Relaxed structures from a DFT study of randomly placed Si atoms on V sites in VSi2 (P6222); 5.8 per 100 lattice sites, or 17% of the V sites

They can include metastable forms, forms that only their symmetry keeps from distorting, and reference structures, such as a clean host or a free molecule. Many lattices were held, and may come from another functional. Learned potentials proposed many of the starting structures, and made any amorphous part.

A periodic cell (137 Si and 52 V atoms), relaxed in PBEsol with the lattice free:
189
Lattice="-11.3958 3.9172 -0.0544 2.2222 3.9285 -12.7948 -6.8772 -11.7778 -6.4329" pbc="T T T"
Si -8.062 -4.547 -18.259
V -5.818 -5.881 -18.187
Si -12.596 -4.611 -18.19
Si -14.954 -3.334 -18.168
V -10.303 -5.884 -18.125
Si -9.214 -6.884 -16.066
Si -11.594 -5.357 -16.06
Si -6.822 -5.227 -16.078
Si -9.223 -4.52 -16.084
V -13.775 -3.98 -16.072
Si -11.531 -2.903 -16.082
Si -6.665 -2.276 -16.103
Si -9.135 -2.125 -16.107
Si -13.714 -1.365 -16.074
Si -11.349 -0.497 -16.056
V -6.934 -7.892 -16.047
Si -4.671 -6.675 -16.025
Si -2.218 -2.559 -16.013
Si -4.53 -4.034 -15.792
Si -6.956 0.254 -15.755
V -8.121 -5.81 -14.055
Si -14.954 -4.564 -13.959
Si -8.165 -3.184 -14.035
V -10.434 -1.871 -13.96
Si -10.512 0.688 -13.956
Si -8.113 -8.496 -13.948
Si -10.376 -7.197 -13.932
Si -5.834 -7.162 -13.928
V -12.654 -5.9 -13.933
V -3.521 -5.803 -13.933
Si -10.447 -4.52 -13.904
Si -12.67 -3.263 -13.923
Si -12.647 -0.616 -13.863
Si -8.287 -0.561 -13.91
Si -8.409 2.13 -13.888
Si -10.494 3.404 -13.908
Si -8.027 4.629 -13.889
Si -3.329 -3.216 -13.828
Si -5.563 -1.945 -13.785
V -1.2 -1.893 -13.829
Si -3.386 -0.572 -13.827
Si -1.196 0.728 -13.835
V -3.459 1.959 -13.827
Si -5.752 3.247 -13.804
Si -5.853 -4.697 -13.684
Si -5.641 0.644 -13.73
Si -8.059 -7.128 -11.891
Si -8.097 -4.487 -11.889
Si -5.754 -8.552 -11.823
Si -10.104 -8.367 -11.811
Si -12.621 -7.108 -11.812
V -14.876 -5.89 -11.841
V -10.338 -5.85 -11.829
Si -12.569 -4.539 -11.824
Si -14.829 -3.294 -11.844
Si -10.351 -3.217 -11.818
V -12.619 -1.944 -11.784
V -7.998 -1.915 -11.843
Si -10.303 -0.583 -11.801
Si -12.61 0.687 -11.751
V -10.283 2.011 -11.805
Si -10.319 4.59 -11.759
Si -1.189 4.583 -11.754
Si -3.385 -4.495 -11.726
Si -5.77 -3.262 -11.681
V -3.487 -1.948 -11.711
Si -1.166 -0.596 -11.707
Si -3.475 0.642 -11.69
Si -7.982 0.68 -11.729
V -5.729 1.937 -11.684
V -1.185 1.977 -11.716
Si -7.987 3.288 -11.708
Si -3.417 3.278 -11.707
Si 1.097 3.287 -11.73
Si -5.758 4.55 -11.723
V -8.021 5.868 -11.749
Si -5.709 -0.642 -11.599
Si -5.632 -5.956 -11.503
V -11.461 -7.912 -9.758
V -6.92 -7.783 -9.8
Si -16.013 -5.186 -9.764
Si -6.891 -10.383 -9.661
Si -9.181 -9.132 -9.686
Si -13.721 -6.573 -9.701
Si -9.178 -6.549 -9.717
Si -11.467 -5.204 -9.718
V -13.746 -3.923 -9.706
V -9.176 -3.91 -9.723
Si -11.474 -2.638 -9.706
Si -9.184 -1.275 -9.702
V -11.46 0.006 -9.657
Si -11.449 2.634 -9.651
Si -6.955 -5.155 -9.606
V -4.617 -3.93 -9.593
Si -6.917 -2.592 -9.607
Si -2.339 -2.628 -9.581
Si -13.729 -1.271 -9.638
V -6.913 -0.013 -9.588
V -2.345 -0.029 -9.568
Si -4.628 1.249 -9.568
Si -9.194 1.281 -9.642
Si -0.058 1.271 -9.594
Si -2.35 2.497 -9.591
Si -6.916 2.593 -9.607
V -9.179 3.922 -9.633
V -4.626 3.871 -9.607
Si -6.93 5.155 -9.617
Si -9.185 6.522 -9.649
Si -4.53 -6.543 -9.524
Si -4.621 -1.321 -9.525
Si -5.763 -7.547 -7.727
Si -12.521 -8.566 -7.558
Si -8.103 -8.485 -7.599
Si -10.293 -7.207 -7.617
V -12.576 -5.896 -7.597
Si -10.356 -4.562 -7.632
Si -12.566 -3.251 -7.579
Si -8.151 -3.216 -7.553
V -10.376 -1.952 -7.627
V -10.305 -9.815 -7.545
Si -14.622 -7.34 -7.546
Si -16.731 -6.148 -7.524
V -8.058 -5.876 -7.549
Si -14.744 -4.52 -7.52
Si -5.84 -4.471 -7.541
V -1.198 -1.941 -7.466
Si -8.146 -0.666 -7.516
Si -12.624 -0.61 -7.529
Si -1.159 0.632 -7.464
Si -10.317 0.657 -7.527
Si -5.834 0.675 -7.473
V -8.066 1.929 -7.51
V 1.073 1.971 -7.48
Si -10.343 3.274 -7.516
Si -5.821 3.278 -7.527
Si -8.037 4.547 -7.507
V -3.544 -5.868 -7.417
Si -3.472 -3.256 -7.45
Si -3.507 -0.599 -7.444
V -3.51 1.989 -7.425
V -5.847 -1.923 -7.345
Si -5.843 -6.18 -5.855
Si -12.544 -7.191 -5.479
Si -8.169 -7.234 -5.47
V -10.322 -5.854 -5.527
Si -12.537 -4.559 -5.468
Si -10.394 -3.294 -5.533
V -14.875 -5.912 -5.436
Si -8.186 -4.464 -5.411
Si -14.77 -3.246 -5.353
V -12.554 -1.922 -5.437
Si -10.282 -0.662 -5.439
Si -12.548 0.668 -5.382
V -10.281 1.943 -5.364
V -1.132 2.002 -5.379
Si -5.291 2.181 -5.374
Si -8.03 3.282 -5.379
Si -10.292 4.552 -5.388
Si -5.825 -8.629 -5.337
Si -3.327 -4.498 -5.312
Si -5.555 -3.254 -5.292
V -3.407 -1.891 -5.314
Si -1.102 -0.633 -5.325
Si -5.56 -0.494 -5.264
Si -3.282 0.645 -5.338
Si -8 0.74 -5.337
Si -7.717 -1.803 -5.213
Si -6.544 -5.256 -3.739
Si -11.566 -2.675 -3.325
Si -13.685 -1.259 -3.257
V -4.526 -3.894 -3.179
Si -2.26 -2.617 -3.193
Si -4.552 -1.289 -3.166
Si -9.21 -1.233 -3.181
V -6.899 -0.063 -3.162
V -11.403 -0.029 -3.228
V -2.273 0.026 -3.184
Si -9.141 1.288 -3.217
Si -4.577 1.252 -3.157
Si -6.853 2.551 -3.227
Si -11.389 2.69 -3.249
V -9.117 3.98 -3.195
Si -6.738 -2.691 -3.1
V -1.129 -1.911 -1.068
Si -3.428 -0.613 -1.052
Si -1.149 0.675 -1.065
V -7.987 1.919 -1.077
Si -10.258 3.176 -1.106
Si -5.703 0.619 -1.034

A periodic cell (137 Si and 52 V atoms), relaxed in PBEsol with the lattice free:
189
Lattice="-2.2452 3.9385 12.7877 11.3877 -3.9391 6.4229 6.8114 11.79 0.0214" pbc="T T T"
Si 1.193 0.691 1.147
V 3.391 1.953 1.072
Si 3.383 4.558 1.073
Si 5.799 8.447 1.119
V 8.017 9.799 1.154
Si 6.844 5.113 3.147
Si 2.23 5.248 3.144
Si 4.535 6.568 3.111
Si 4.538 -1.317 3.21
V 2.28 -0.008 3.239
Si 4.524 1.239 3.221
Si 0.033 1.299 3.243
Si 6.826 2.492 3.182
Si 2.291 2.66 3.223
V 4.558 3.93 3.202
V 6.795 -0.077 3.282
Si 9.012 6.367 3.303
V 6.828 7.776 3.296
Si 4.541 9.107 3.277
Si 9.093 9.11 3.281
Si 6.85 10.486 3.269
Si 7.982 3.239 5.244
Si 3.611 5.692 5.214
Si 7.57 -1.727 5.297
V 10.215 1.903 5.339
V 1.174 2.023 5.342
V 5.687 1.964 5.348
Si 3.43 3.196 5.334
Si 12.444 3.264 5.341
Si 5.784 4.421 5.309
Si 10.217 4.541 5.337
V 12.441 5.887 5.274
Si 14.731 7.232 5.341
Si 5.456 7.361 5.343
Si 12.302 8.483 5.272
Si 5.686 12.436 5.333
Si 10.221 -0.69 5.39
Si 5.466 -0.542 5.356
Si 3.371 0.67 5.356
Si 7.959 0.71 5.363
Si 1.208 4.582 5.388
Si 7.534 6.152 5.399
Si 10.144 7.182 5.412
Si 3.292 8.577 5.355
Si 7.932 8.637 5.388
V 5.644 9.836 5.369
V 10.183 9.841 5.405
Si 7.909 11.192 5.386
V 7.967 1.98 7.418
Si 10.199 3.241 7.429
Si 7.979 4.585 7.412
Si 12.425 4.553 7.445
V 5.706 5.901 7.402
Si 12.54 7.227 7.422
Si 14.862 8.638 7.435
V 12.571 9.841 7.446
Si 12.489 -0.676 7.542
Si 8.042 -0.628 7.532
Si 10.261 0.614 7.457
Si 5.691 0.66 7.483
V 12.492 1.931 7.453
V 3.43 1.991 7.49
Si 1.183 3.34 7.518
Si 5.715 3.29 7.476
Si 14.742 3.28 7.485
Si 3.41 4.591 7.523
V 1.17 5.926 7.514
Si 15.203 6.085 7.546
Si 3.381 7.2 7.479
Si 8.012 7.249 7.538
Si 17.306 7.318 7.538
Si 5.657 8.49 7.504
Si 10.248 8.518 7.51
V 3.385 9.808 7.495
V 7.953 9.872 7.515
Si 5.67 11.035 7.51
Si 10.259 11.181 7.501
Si 7.975 12.469 7.499
V 10.28 -1.965 7.574
V 10.192 5.852 7.566
Si 5.466 13.486 7.648
Si 9.039 1.221 9.461
Si 6.844 2.635 9.546
Si 11.402 2.667 9.54
V 6.842 0.001 9.601
Si 4.594 1.311 9.597
Si 2.331 2.68 9.624
V 13.585 3.92 9.621
V 4.619 3.954 9.591
Si 9.149 4.249 9.603
Si 2.319 5.251 9.632
Si 6.785 5.317 9.604
Si 11.493 5.333 9.588
Si 13.689 6.538 9.617
Si 4.562 6.597 9.57
V 15.96 7.799 9.616
V 2.294 7.881 9.62
V 6.845 7.914 9.609
V 11.422 7.882 9.606
Si 13.692 9.136 9.611
Si 4.56 9.176 9.614
Si 9.123 9.229 9.613
Si 11.414 10.509 9.596
Si 6.829 10.556 9.632
V 4.553 11.837 9.606
V 9.119 11.826 9.61
Si 9.145 -1.296 9.677
V 11.369 0.075 9.692
V 0.067 3.978 9.705
Si 9.121 6.758 9.666
Si 6.873 13.149 9.699
Si 10.122 1.884 11.549
Si 7.96 0.548 11.699
V 5.782 1.972 11.723
Si 3.503 3.273 11.73
Si 7.936 3.377 11.722
Si 5.701 4.644 11.728
Si -0.785 5.686 11.691
V 3.461 5.898 11.73
Si 5.672 7.276 11.67
Si 3.471 8.528 11.736
Si 12.56 8.484 11.74
Si 8.013 8.558 11.732
V 10.274 9.831 11.722
V 5.715 9.861 11.729
Si 12.503 11.121 11.732
Si 3.391 11.19 11.745
Si 7.98 11.172 11.749
Si 10.288 12.443 11.718
Si -1.088 3.199 11.794
Si 12.521 3.289 11.788
Si 1.384 4.488 11.77
Si 10.299 4.63 11.793
V 7.98 5.942 11.776
V 12.489 5.89 11.774
Si 10.26 7.244 11.763
Si 14.774 7.197 11.761
Si 1.247 7.26 11.757
V 14.821 9.787 11.797
Si 5.742 12.42 11.778
V 8.023 13.763 11.769
Si 10.308 -0.741 11.861
Si 5.619 0.581 13.827
Si 7.8 1.899 13.774
V 3.438 1.962 13.831
Si 6.062 6.144 13.822
Si 3.429 7.21 13.848
Si 5.755 8.613 13.827
Si 10.289 11.142 13.802
Si 10.321 0.633 13.926
Si 10.265 3.216 13.941
Si 1.207 3.28 13.9
Si 5.66 3.326 13.887
Si 8.061 4.532 13.89
Si 3.396 4.554 13.888
Si 12.493 4.552 13.915
V 10.272 5.873 13.887
Si 12.515 7.172 13.9
Si 8.215 7.305 13.859
Si 14.629 8.392 13.905
Si 10.33 8.536 13.87
V 3.448 9.828 13.855
V 8.059 9.846 13.915
V 12.528 9.798 13.865
Si 14.8 11.084 13.9
Si 5.813 11.157 13.91
Si 8.043 12.467 13.875
V 6.875 7.769 15.899
Si 9.077 11.32 15.934
Si 9.149 1.376 16.036
Si 6.847 2.545 15.991
Si 11.438 2.68 15.998
Si 6.821 5.133 16.031
Si 11.401 5.21 16.038
Si 9.126 6.468 16.017
Si 13.663 6.573 16.045
V 11.403 7.824 16.023
Si 9.132 8.896 15.994
Si 11.478 10.421 15.99
V 13.699 11.768 15.982
Si 11.351 13.043 15.97
V 9.116 3.926 16.052
Si 13.687 9.141 16.061
Si 15.974 10.562 16.137
Si 10.256 4.564 18.14
Si 7.953 0.67 18.176
V 12.515 5.899 18.167
Si 12.468 8.576 18.161
V 14.817 9.872 18.242

A periodic cell (137 Si and 52 V atoms), relaxed in PBEsol with the lattice free:
189
Lattice="-4.5595 -0.0406 12.7965 11.3129 -3.9623 6.3799 6.7919 11.811 -0.0547" pbc="T T T"
Si 1.138 0.801 1.034
Si 3.378 4.605 1.012
Si 5.697 8.539 1.008
Si 6.849 10.326 3.038
V 2.271 -0.057 3.084
Si -0.045 1.269 3.137
Si 2.212 2.63 3.114
V 4.538 3.938 3.125
Si 2.234 5.205 3.142
Si 6.76 5.174 3.078
Si 4.523 6.474 3.128
Si 9.061 6.539 3.054
Si 4.456 -1.377 3.205
Si 4.495 1.332 3.205
Si 6.679 2.537 3.193
V 6.794 7.782 3.223
V 11.307 7.838 3.171
Si 4.506 8.911 3.151
Si 9.024 9.077 3.185
Si 1.068 -0.651 5.224
Si 3.315 0.661 5.235
Si 3.301 3.313 5.194
Si 7.737 6.041 5.227
Si 10.122 7.308 5.248
V 5.575 9.852 5.238
V 7.862 -1.965 5.269
Si 10.124 -0.639 5.302
Si -1.204 0.653 5.332
V 1.073 1.937 5.251
V 10.089 1.987 5.276
Si 12.375 3.282 5.286
Si 5.551 4.547 5.291
Si 1.102 4.582 5.267
Si 10.124 4.563 5.267
V 3.346 5.889 5.27
V 12.358 5.905 5.309
Si 14.67 7.218 5.277
Si 5.493 7.297 5.263
Si 3.326 8.519 5.288
Si 12.435 8.527 5.285
V 10.168 9.872 5.252
Si 5.58 -0.604 5.359
Si 7.822 0.686 5.356
V 5.554 2.009 5.406
Si 7.801 3.264 5.367
Si 7.863 8.688 5.363
V 5.72 5.951 7.339
Si 10.51 6.036 7.334
Si 17.011 7.204 7.35
V 10.189 -1.956 7.386
Si 3.457 -0.64 7.427
Si 7.954 -0.648 7.446
Si 12.462 -0.616 7.395
Si 1.141 0.674 7.422
Si 10.149 0.653 7.425
Si 3.585 2.041 7.37
V 12.43 1.971 7.407
Si 1.047 3.29 7.357
Si 14.775 3.277 7.397
Si 12.508 4.521 7.412
Si 3.461 4.662 7.4
V 1.105 5.873 7.402
V 14.762 5.892 7.448
Si 3.345 7.226 7.383
Si 7.983 7.231 7.435
Si 12.664 7.314 7.398
Si 5.502 8.478 7.426
Si 10.188 8.629 7.399
Si 14.833 8.569 7.381
V 3.341 9.813 7.417
Si 5.554 11.177 7.399
V 5.705 -1.953 7.452
Si 5.743 0.623 7.476
V -1.151 1.93 7.467
V 7.909 1.995 7.474
Si 10.186 3.242 7.48
Si 5.783 3.419 7.481
Si 7.992 4.633 7.522
Si 7.694 9.764 7.647
Si 2.183 5.132 9.45
V 11.293 -0.044 9.541
Si 2.178 2.457 9.545
V -0.014 3.889 9.531
V 13.552 3.86 9.532
Si 13.473 6.434 9.542
Si 4.509 6.58 9.461
V 11.326 7.757 9.481
V 6.758 7.891 9.547
Si 6.837 -2.696 9.596
Si 4.649 -1.458 9.616
Si 9.033 -1.303 9.569
Si 2.336 -0.357 9.641
V -2.294 -0.024 9.613
V 6.767 -0.028 9.602
Si 4.516 1.121 9.598
Si 9.058 1.214 9.583
Si -0.067 1.309 9.615
Si 6.868 2.552 9.636
Si 11.294 2.568 9.569
Si 11.274 5.115 9.594
Si 6.782 5.227 9.569
Si 9.059 6.395 9.585
Si 15.826 7.384 9.587
V 2.221 7.801 9.559
Si 9.08 8.914 9.577
Si 4.456 9.133 9.573
V 9.017 3.856 9.65
Si 6.658 10.531 9.678
Si 4.618 3.663 9.776
Si 3.061 6.059 11.516
Si 3.296 11.164 11.63
V 3.344 -1.975 11.684
V 7.894 -1.993 11.733
Si 5.613 -0.682 11.736
Si 10.133 -0.689 11.697
Si 7.929 0.605 11.715
Si -1.153 0.659 11.734
V 5.599 1.933 11.698
V 10.158 1.923 11.705
V 1.13 1.994 11.743
Si 7.876 3.248 11.74
Si 12.385 3.245 11.675
Si -1.202 3.275 11.697
Si 0.992 4.536 11.667
Si 10.18 4.527 11.732
V 7.899 5.867 11.706
V 12.412 5.86 11.69
Si 5.621 7.231 11.69
Si 10.137 7.184 11.678
Si 14.622 7.198 11.733
Si 0.907 7.289 11.652
Si 7.912 8.503 11.725
Si 12.438 8.483 11.651
Si 3.291 8.627 11.717
Si 3.352 0.679 11.783
Si 3.308 3.255 11.774
Si 5.727 4.583 11.77
V 5.6 9.866 11.76
Si 1.098 -0.629 11.851
V 1.166 5.906 13.732
V 5.638 -2.012 13.842
Si 3.455 -0.683 13.82
Si 7.903 -0.687 13.837
Si 5.642 0.635 13.841
Si 10.119 0.597 13.813
V 7.892 1.927 13.839
V -1.109 1.978 13.843
Si 10.171 3.233 13.822
Si 5.697 3.287 13.832
Si 1.195 3.352 13.824
Si 12.383 4.531 13.808
Si 7.909 4.551 13.82
Si 3.509 4.71 13.753
V 5.698 5.935 13.799
V 10.169 5.863 13.81
Si 7.977 7.188 13.828
Si 12.441 7.184 13.788
Si 3.41 7.25 13.78
Si 5.754 8.453 13.816
Si 10.183 8.485 13.784
Si 3.896 10.121 13.788
Si 7.857 -3.316 13.861
Si -0.828 -0.506 13.864
Si 1.285 0.757 13.929
V 3.446 2.029 13.894
V 8.003 9.85 13.897
Si 9.022 1.218 15.948
Si 11.267 2.56 15.918
Si 11.264 5.131 15.932
Si 6.762 5.168 15.908
Si 13.519 6.506 15.9
V 11.283 7.763 15.923
Si 9.038 8.832 15.947
Si 6.773 -2.745 15.974
Si 4.6 -1.492 15.997
Si 9.01 -1.344 15.957
Si 2.282 -0.58 16.044
V 6.726 -0.083 15.977
Si 4.442 1.05 15.966
Si 6.801 2.52 15.977
Si 4.435 3.563 15.991
V 8.994 3.852 15.951
Si 9.008 6.407 15.962
V 12.379 5.845 18.015
Si 5.62 -3.338 18.084
V 7.886 -2.011 18.079
Si 7.888 0.601 18.075
V 10.111 1.924 18.069
Si 10.098 4.556 18.084
